Relaxed structures from a DFT study of one Ru atom on free-standing pristine monolayer 1T-HfS2

They can include metastable forms and reference structures, such as a clean host or a free molecule. Learned potentials proposed many of the starting structures, and made any amorphous part.

A slab (Hf16RuS32), relaxed in r2SCAN+rVV10:
49
Lattice="14.5334 0 0 -7.2667 12.5863 0 0 0 17" pbc="T T F"
S 4.541 2.624 6.702
S 8.172 2.624 6.702
S 2.71 5.778 6.743
S 6.356 5.768 6.702
S 10.003 5.777 6.743
S -0.91 12.048 6.743
S 6.357 12.063 6.728
S 0.871 2.618 6.757
S 11.842 2.617 6.758
S -0.91 5.775 6.767
S -2.722 8.914 6.767
S 0.902 8.914 6.767
S 4.527 8.95 6.757
S 8.185 8.95 6.757
S -4.567 12.035 6.757
S 2.746 12.036 6.757
Hf 2.737 1.584 8.097
Hf 9.974 1.583 8.098
Hf 6.356 7.849 8.097
Hf 6.356 1.562 8.164
Hf 0.903 4.714 8.189
Hf 4.528 4.727 8.164
Hf 8.184 4.728 8.164
Hf 11.808 4.711 8.189
Hf -0.912 7.868 8.219
Hf 2.729 7.875 8.189
Hf 9.983 7.875 8.188
Hf -2.736 11.018 8.188
Hf 0.915 11.016 8.189
Hf 13.624 1.523 8.253
Hf 4.585 11.04 8.252
Hf 8.128 11.041 8.254
S 4.544 0.545 9.596
S 8.169 0.546 9.596
S -0.91 3.663 9.644
S 2.743 3.666 9.596
S 6.357 3.672 9.58
S 9.97 3.666 9.596
S -2.737 6.813 9.632
S 0.916 6.813 9.632
S 4.555 6.805 9.596
S 8.158 6.805 9.596
S -4.552 9.97 9.644
S -0.91 9.977 9.632
S 2.731 9.97 9.644
S 1.028 0.596 9.694
S 11.687 0.594 9.694
S 6.356 9.825 9.694
Ru 6.359 12.062 10.298

A slab (Hf16RuS32), relaxed in r2SCAN+rVV10:
49
Lattice="14.5334 0 0 -7.2667 12.5863 0 0 0 17" pbc="T T F"
S 0.964 2.657 6.633
S 11.748 2.656 6.633
S 6.356 11.996 6.633
S 4.558 2.635 6.673
S 8.155 2.635 6.673
S -0.91 5.772 6.666
S 2.742 5.78 6.673
S 6.356 5.77 6.69
S 9.97 5.779 6.673
S -2.728 8.916 6.663
S 0.908 8.916 6.664
S 4.541 8.895 6.673
S 8.172 8.895 6.673
S -4.542 12.062 6.666
S -0.91 12.064 6.664
S 2.721 12.062 6.667
Hf -0.91 1.575 7.906
Hf 2.743 1.579 8.088
Hf 6.356 1.571 8.113
Hf 9.969 1.579 8.088
Hf 0.92 4.737 8.088
Hf 4.543 4.723 8.131
Hf 8.169 4.723 8.131
Hf 11.792 4.736 8.088
Hf -4.54 7.87 8.113
Hf -0.911 7.873 8.101
Hf 2.719 7.87 8.114
Hf 6.356 7.863 8.131
Hf -2.723 11.012 8.101
Hf 0.902 11.012 8.102
Hf 4.533 10.995 8.088
Hf 8.179 10.994 8.087
S 4.549 0.521 9.541
S 8.164 0.521 9.541
S 2.709 3.664 9.543
S 10.004 3.664 9.543
S -2.727 6.829 9.541
S 0.907 6.83 9.541
S -4.535 9.96 9.541
S -0.911 9.965 9.541
S 2.714 9.96 9.541
S 6.357 9.982 9.543
S 0.996 0.474 9.556
S 11.717 0.474 9.557
S 6.356 3.671 9.563
S -0.91 3.776 9.557
S 4.538 6.82 9.563
S 8.175 6.82 9.563
Ru -0.909 1.575 10.367

A slab (Hf16RuS32), relaxed in r2SCAN+rVV10:
49
Lattice="14.5334 0 0 -7.2667 12.5863 0 0 0 17" pbc="T T F"
S 0.907 2.58 6.727
S 8.173 2.565 6.742
S 6.357 5.727 6.702
S 9.989 5.727 6.702
S -2.713 8.881 6.742
S 4.527 8.881 6.742
S 8.173 8.872 6.701
S 4.517 2.553 6.757
S 11.829 2.553 6.757
S -0.875 5.721 6.757
S 2.688 5.721 6.757
S 0.907 8.879 6.766
S -0.905 12.018 6.766
S 2.718 12.018 6.766
S -4.531 12.055 6.756
S 6.343 12.054 6.756
Hf 4.554 4.686 8.099
Hf 11.791 4.687 8.097
Hf 8.173 10.953 8.095
Hf 6.347 1.534 8.188
Hf 9.999 1.534 8.188
Hf 8.172 4.665 8.164
Hf -0.907 7.815 8.188
Hf 2.72 7.815 8.188
Hf 6.345 7.831 8.163
Hf 10.001 7.832 8.163
Hf -2.734 10.978 8.188
Hf 0.907 10.971 8.217
Hf 4.547 10.978 8.187
Hf -0.865 1.558 8.253
Hf 2.678 1.558 8.253
Hf 0.907 4.625 8.253
S 4.532 0.487 9.644
S 8.173 0.494 9.631
S 11.814 0.487 9.643
S 6.361 3.649 9.596
S 9.986 3.649 9.595
S -2.746 6.769 9.595
S 0.906 6.767 9.644
S 4.559 6.77 9.596
S 8.173 6.776 9.579
S -4.56 9.909 9.594
S -0.92 9.917 9.631
S 2.733 9.917 9.631
S 6.372 9.909 9.594
S 0.906 0.343 9.694
S -1.032 3.699 9.693
S 2.843 3.699 9.694
Ru 0.905 2.58 10.299

A slab (Hf16RuS32, net moment 2 μB), relaxed in r2SCAN+rVV10:
49
Lattice="14.5334 0 0 -7.2667 12.5863 0 0 0 17" pbc="T T F"
S 1.288 2.768 6.724
S 11.426 2.767 6.725
S -0.91 5.756 7.014
S 4.573 2.613 7.146
S 8.138 2.613 7.145
S 2.802 5.826 7.08
S 9.911 5.825 7.079
S -2.767 8.915 7.114
S 0.946 8.915 7.115
S -0.91 12.03 7.124
S 6.356 5.793 7.159
S -4.644 12.002 7.194
S 2.823 12.001 7.194
S 4.558 8.961 7.26
S 8.155 8.96 7.26
Hf -0.909 2.021 7.395
S 6.356 12.025 7.359
Hf 0.994 4.791 8.42
Hf 11.719 4.79 8.419
Hf 2.668 1.542 8.527
Hf 10.042 1.542 8.525
Hf -0.911 7.874 8.467
Hf 6.356 1.565 8.564
Hf 4.559 4.701 8.564
Hf 8.154 4.701 8.563
Hf 2.766 7.907 8.612
Hf 9.947 7.907 8.611
Hf -2.726 11.012 8.566
Hf 0.906 11.011 8.565
Hf 6.356 7.864 8.654
Hf -6.366 11.051 8.854
Hf 4.547 11.051 8.854
Ru 13.626 0.668 9.408
S -0.91 3.36 9.502
S 2.649 3.678 9.928
S 10.064 3.678 9.927
S -2.682 6.744 9.929
S 0.861 6.745 9.93
S 4.543 0.523 9.965
S 8.171 0.523 9.964
S 6.357 3.665 10.02
S 4.515 6.768 10.05
S 8.198 6.768 10.049
S -0.91 9.915 9.972
S -4.446 9.907 10.106
S 2.625 9.908 10.106
S 6.356 9.853 10.194
S 1.24 0.469 10.276
S 11.476 0.472 10.272

A slab (Hf16RuS32, net moment 2 μB), relaxed in r2SCAN+rVV10:
49
Lattice="14.5334 0 0 -7.2667 12.5863 0 0 0 17" pbc="T T F"
S 6.102 12.187 6.423
S 11.43 2.897 6.567
S 1.186 2.727 6.835
S -0.927 5.869 6.869
S 2.681 12.059 6.902
S 2.828 5.802 6.994
S 4.699 8.801 7.041
S 0.932 8.93 6.971
S 8.084 2.642 7.073
S 9.838 5.882 7.099
S -1.058 12.045 7.149
S 4.446 2.528 7.24
S 6.356 5.755 7.196
S -2.851 8.992 7.176
Hf -1.059 1.917 7.456
S 8.206 9.038 7.546
S -5.042 11.951 7.565
Hf 4.687 11.076 8.146
Hf 9.979 1.594 8.294
Hf -2.755 4.793 8.292
Hf 0.918 4.755 8.29
Hf -0.887 7.889 8.382
Hf 0.962 11.022 8.418
Hf 4.506 4.686 8.547
Hf 2.749 7.897 8.452
Ru 7.254 12.578 8.504
Hf 6.292 1.558 8.578
Hf 8.142 4.691 8.615
Hf 6.336 7.828 8.713
Hf 10.01 7.785 8.706
Hf -2.723 10.985 8.701
Hf 2.568 1.508 8.85
S 12.289 0.628 9.44
S -0.951 3.542 9.456
Hf 8.319 10.659 9.55
S 8.311 0.536 9.846
S 10.105 3.588 9.82
S 0.898 6.827 9.804
S 2.806 10.054 9.758
S -2.582 6.697 9.898
S -0.829 9.939 9.923
S 6.323 3.649 10.026
S 2.555 3.78 9.961
S 4.425 6.777 10.006
S 4.573 0.522 10.092
S 8.183 6.711 10.13
S 6.071 9.852 10.169
S -4.169 9.68 10.432
S 1.153 0.394 10.577

A slab (Hf16RuS32), relaxed in r2SCAN+rVV10:
49
Lattice="14.5334 0 0 -7.2667 12.5863 0 0 0 17" pbc="T T F"
Ru 0.904 0.518 6.701
S 0.904 2.755 7.307
S -4.425 11.986 7.307
S 6.234 11.986 7.307
S 4.529 2.611 7.358
S 8.171 2.604 7.37
S 11.813 2.611 7.357
S -0.897 5.776 7.406
S 2.706 5.775 7.407
S 6.344 5.768 7.371
S 9.997 5.768 7.37
S -2.71 8.915 7.406
S 0.904 8.909 7.422
S 4.519 8.915 7.407
S 8.171 8.918 7.358
S -0.908 12.036 7.407
S 2.717 12.036 7.406
Hf -0.867 1.54 8.748
Hf 2.675 1.54 8.748
Hf -6.362 11.059 8.749
Hf 6.344 1.564 8.814
Hf 9.996 1.565 8.813
Hf 4.531 4.706 8.815
Hf 8.171 4.714 8.783
Hf 11.811 4.706 8.813
Hf -0.923 7.854 8.838
Hf 2.732 7.854 8.839
Hf 6.357 7.87 8.814
Hf 9.986 7.869 8.814
Hf 0.904 11.019 8.838
Hf 0.904 4.729 8.904
Hf -2.716 10.999 8.904
Hf 4.524 10.999 8.904
S 4.514 0.546 10.246
S 11.828 0.546 10.245
S -0.925 3.631 10.245
S 2.733 3.63 10.246
S 6.359 3.667 10.235
S 9.983 3.667 10.235
S 8.171 6.806 10.235
S -4.582 9.964 10.246
S 6.39 9.964 10.246
S 0.904 0.518 10.274
S 8.171 0.533 10.259
S -2.742 6.804 10.259
S 0.904 6.812 10.299
S 4.551 6.804 10.26
S -0.912 9.957 10.299
S 2.72 9.958 10.299

A slab (Hf16RuS32, net moment 2 μB), relaxed in r2SCAN+rVV10:
49
Lattice="14.5334 0 0 -7.2667 12.5863 0 0 0 17" pbc="T T F"
S -4.224 12.136 6.727
S 6.012 12.137 6.724
S 0.896 2.752 6.806
S 4.627 2.698 6.895
S 11.698 2.699 6.893
S 8.162 2.691 7.028
S -0.946 5.838 6.951
S 2.738 5.837 6.951
S 0.896 8.941 6.98
S -0.919 12.083 7.036
S 2.71 12.083 7.035
S 6.39 5.86 7.071
S 9.934 5.862 7.07
S -2.812 8.928 7.073
S 4.604 8.928 7.072
S 8.162 9.243 7.498
Ru -6.374 11.936 7.591
Hf 2.705 1.556 8.146
Hf 13.617 1.555 8.145
Hf 0.896 4.741 8.347
Hf 6.346 1.595 8.436
Hf 9.978 1.594 8.433
Hf -2.695 4.699 8.388
Hf 4.487 4.699 8.39
Hf -0.901 7.904 8.436
Hf 2.693 7.904 8.437
Hf 0.897 11.04 8.436
Hf 8.163 4.731 8.533
Hf -2.789 11.064 8.474
Hf 4.585 11.064 8.473
Hf -4.466 7.816 8.581
Hf 6.258 7.815 8.581
S 0.896 0.58 9.639
Hf 8.161 10.585 9.604
S -0.903 3.645 9.74
S 2.694 3.645 9.741
S 4.429 0.604 9.806
S 11.896 0.604 9.805
S 0.896 6.812 9.841
S 8.163 0.576 9.875
S 6.306 3.691 9.886
S 10.019 3.691 9.885
S -2.658 6.78 9.921
S 4.45 6.779 9.922
S -0.886 9.992 9.854
S 2.679 9.993 9.854
S 8.163 6.85 9.987
S -4.174 9.839 10.275
S 5.964 9.838 10.276
